Relaxed structures: BaSrAl4O8

One point defect at a time was put into BaSrAl4O8: O vacancy (site 2 of 3); O interstitial; Li interstitial. The perfect cell has 28 atoms. Its lattice was held, and the atoms relaxed.

A neutral O vacancy (site 2 of 3) in BaSrAl4O8 (Imm2), 28-atom cell, relaxed in r2SCAN:
27
Lattice="-4.1751 4.5568 2.5429 4.1751 4.5568 2.5429 4.1751 4.5568 -7.6287" pbc="T T T"
Ba 4.175 4.682 -7.488
O 2.075 7.494 -5.738
O 6.275 7.494 -5.738
Sr 4.175 8.949 -5.006
Al 1.397 6.055 -4.935
O 1.739 2.928 -3.238
O 1.709 6.201 -3.192
O 4.175 7.404 -2.994
O 1.918 9.155 -2.967
O 6.432 9.155 -2.967
Ba 4.175 4.575 -2.67
Al 2.51 7.575 -2.455
Al 5.84 7.575 -2.455
Al 2.778 10.612 -2.392
Sr 0 4.544 -2.222
O 2.436 7.485 -0.695
O 2.466 10.758 -0.649
O 2.328 4.557 -0.506
O 0 6.205 -0.28
O 0 3.045 0.039
Al -1.709 6.099 0.094
Al 1.709 6.099 0.094
Al 1.765 3.033 0.168
O -1.86 6.164 1.849
O 1.86 6.164 1.849
O 1.848 9.114 2.037
Al 2.41 7.59 2.711

A neutral O vacancy (site 2 of 3) in BaSrAl4O8 (Imm2), 28-atom cell, relaxed in PBEsol:
27
Lattice="-4.1552 4.543 2.5396 4.1552 4.543 2.5396 4.1552 4.543 -7.6187" pbc="T T T"
Ba 4.155 4.673 -7.463
O 2.046 7.492 -5.719
O 6.264 7.492 -5.719
Sr 4.155 8.911 -5.007
Al 1.388 6.029 -4.926
O 1.719 2.94 -3.224
O 1.697 6.161 -3.175
O 4.155 7.38 -3.019
O 1.875 9.13 -2.971
O 6.435 9.13 -2.971
Ba 4.155 4.563 -2.668
Al 2.492 7.555 -2.452
Al 5.818 7.555 -2.452
Al 2.767 10.572 -2.387
Sr 0 4.533 -2.208
O 2.436 7.483 -0.684
O 2.458 10.704 -0.635
O 2.338 4.542 -0.529
O 0 6.201 -0.297
O 0 3.042 0.053
Al -1.711 6.08 0.091
Al 1.711 6.08 0.091
Al 1.772 3.024 0.169
O -1.85 6.121 1.855
O 1.85 6.121 1.855
O 1.817 9.085 2.01
Al 2.383 7.567 2.709

A neutral O interstitial in BaSrAl4O8 (Imm2), 28-atom cell, relaxed in r2SCAN:
29
Lattice="-4.1751 4.5568 2.5429 4.1751 4.5568 2.5429 4.1751 4.5568 -7.6287" pbc="T T T"
O 2.412 7.554 -5.711
O 6.064 7.562 -5.735
O 2.47 4.63 -5.442
Al 1.739 6.144 -4.922
Sr 4.222 9.153 -4.88
O 1.806 3.029 -3.2
O 1.849 6.262 -3.174
O 4.231 7.603 -2.881
O 1.821 9.181 -2.903
O 4.235 10.692 -2.844
Ba 4.212 4.681 -2.681
Al 2.55 7.665 -2.389
Al 5.916 7.665 -2.415
Al 2.55 10.701 -2.397
Sr 0.084 4.631 -2.262
O 2.493 7.549 -0.635
O 2.445 10.82 -0.646
O 2.249 4.597 -0.545
O 0.071 6.339 -0.29
O -0.007 2.992 -0.223
Al 1.766 6.145 0.119
Al 1.689 3.087 0.151
Al -1.579 6.306 0.189
O 1.921 6.117 1.868
O -1.795 6.223 1.903
O 2.169 9.272 1.985
O 0.845 8.687 2.396
Ba -4.126 4.606 2.558
Al 2.447 7.57 2.703

A neutral O interstitial in BaSrAl4O8 (Imm2), 28-atom cell, relaxed in PBEsol:
29
Lattice="-4.1552 4.543 2.5396 4.1552 4.543 2.5396 4.1552 4.543 -7.6187" pbc="T T T"
O 2.398 7.553 -5.69
O 6.036 7.562 -5.712
O 2.493 4.615 -5.449
Al 1.741 6.121 -4.913
Sr 4.2 9.122 -4.865
O 1.791 3.048 -3.186
O 1.839 6.218 -3.156
O 4.213 7.571 -2.897
O 1.783 9.152 -2.914
O 4.216 10.653 -2.857
Ba 4.191 4.668 -2.672
Al 2.531 7.642 -2.385
Al 5.898 7.643 -2.413
Al 2.53 10.665 -2.392
Sr 0.083 4.618 -2.245
O 2.254 4.582 -0.564
O 2.49 7.548 -0.622
O 2.439 10.764 -0.633
O 0.071 6.334 -0.31
O -0.011 2.976 -0.234
Al 1.765 6.128 0.119
Al 1.686 3.079 0.156
Al -1.577 6.298 0.196
O 1.907 6.073 1.875
O -1.782 6.186 1.916
O 2.143 9.256 1.968
O 0.83 8.657 2.379
Ba -4.103 4.591 2.549
Al 2.421 7.544 2.703

A neutral Li interstitial in BaSrAl4O8 (Imm2), 28-atom cell, relaxed in r2SCAN:
29
Lattice="-4.1751 4.5568 2.5429 4.1751 4.5568 2.5429 4.1751 4.5568 -7.6287" pbc="T T T"
O 2.402 7.456 -5.794
O 5.948 7.456 -5.794
O 2.374 4.535 -5.409
Al 1.708 6.088 -4.942
Ba 0 8.988 -4.897
Sr 4.175 9.09 -4.829
O 1.566 2.799 -3.152
O 1.819 6.217 -3.193
O 4.175 7.528 -2.91
O 1.801 9.092 -2.866
O 4.175 10.663 -2.775
Ba 4.175 4.606 -2.513
Al 2.528 7.58 -2.366
Al 5.822 7.58 -2.366
Al 2.467 10.645 -2.399
Sr 0 4.777 -2.294
O 1.993 4.53 -0.604
O 2.609 7.355 -0.609
O 2.356 10.774 -0.65
O 0 2.635 -0.443
O 0 6.493 -0.417
Al 1.663 2.951 0.077
Al -1.617 6.076 0.12
Al 1.617 6.076 0.12
Li 4.175 6.645 0.252
O -1.698 6.142 1.865
O 1.698 6.142 1.865
O 2.182 9.087 1.938
Al 2.512 7.508 2.62

A neutral Li interstitial in BaSrAl4O8 (Imm2), 28-atom cell, relaxed in PBEsol:
29
Lattice="-4.1552 4.543 2.5396 4.1552 4.543 2.5396 4.1552 4.543 -7.6187" pbc="T T T"
O 2.391 7.458 -5.771
O 5.92 7.458 -5.771
O 2.415 4.515 -5.404
Al 1.71 6.063 -4.936
Ba 0 8.964 -4.906
Sr 4.155 9.058 -4.82
O 1.815 6.164 -3.176
O 1.563 2.819 -3.128
O 4.155 7.501 -2.918
O 1.741 9.058 -2.864
O 4.155 10.628 -2.791
Ba 4.155 4.591 -2.604
Al 2.505 7.554 -2.357
Al 5.806 7.554 -2.357
Al 2.445 10.606 -2.396
Sr 0 4.758 -2.274
O 2.099 4.527 -0.602
O 2.592 7.362 -0.589
O 2.341 10.707 -0.636
O 0 2.672 -0.475
O 0 6.46 -0.431
Al 1.669 2.959 0.08
Al -1.618 6.052 0.135
Al 1.618 6.052 0.135
Li 4.155 6.617 0.22
O -1.701 6.096 1.889
O 1.701 6.096 1.889
O 2.057 9.07 1.938
Al 2.487 7.502 2.62
